Relaxed crystal structures

Th4CN3 (R-3m), relaxed in r2SCAN:
{"group": "R-3m", "cell": {"a": 3.701, "c": 36.093}, "sites": [["Th", "6c", 0, 0, 0.1257], ["Th", "6c", 0, 0, 0.3756], ["C", "3a", 0, 0, 0], ["N", "3b", 0, 0, 0.5], ["N", "6c", 0, 0, 0.2472]]}

U4CN3 (R-3m), relaxed in r2SCAN:
{"group": "R-3m", "cell": {"a": 3.514, "c": 33.862}, "sites": [["U", "6c", 0, 0, 0.1254], ["U", "6c", 0, 0, 0.3761], ["C", "3a", 0, 0, 0], ["N", "3b", 0, 0, 0.5], ["N", "6c", 0, 0, 0.2487]]}

Np4CN3 (Pm-3m), relaxed in r2SCAN:
{"group": "Pm-3m", "cell": {"a": 4.998}, "sites": [["Np", "1a", 0, 0, 0], ["Np", "3c", 0, 0.5, 0.5], ["C", "1b", 0.5, 0.5, 0.5], ["N", "3d", 0.5, 0, 0]]}

Np4CN3 (P4/mmm), relaxed in r2SCAN:
{"group": "P4/mmm", "cell": {"a": 3.512, "c": 9.988}, "sites": [["Np", "1a", 0, 0, 0], ["Np", "2h", 0.5, 0.5, 0.2523], ["Np", "1b", 0, 0, 0.5], ["C", "1c", 0.5, 0.5, 0], ["N", "2g", 0, 0, 0.2538], ["N", "1d", 0.5, 0.5, 0.5]]}
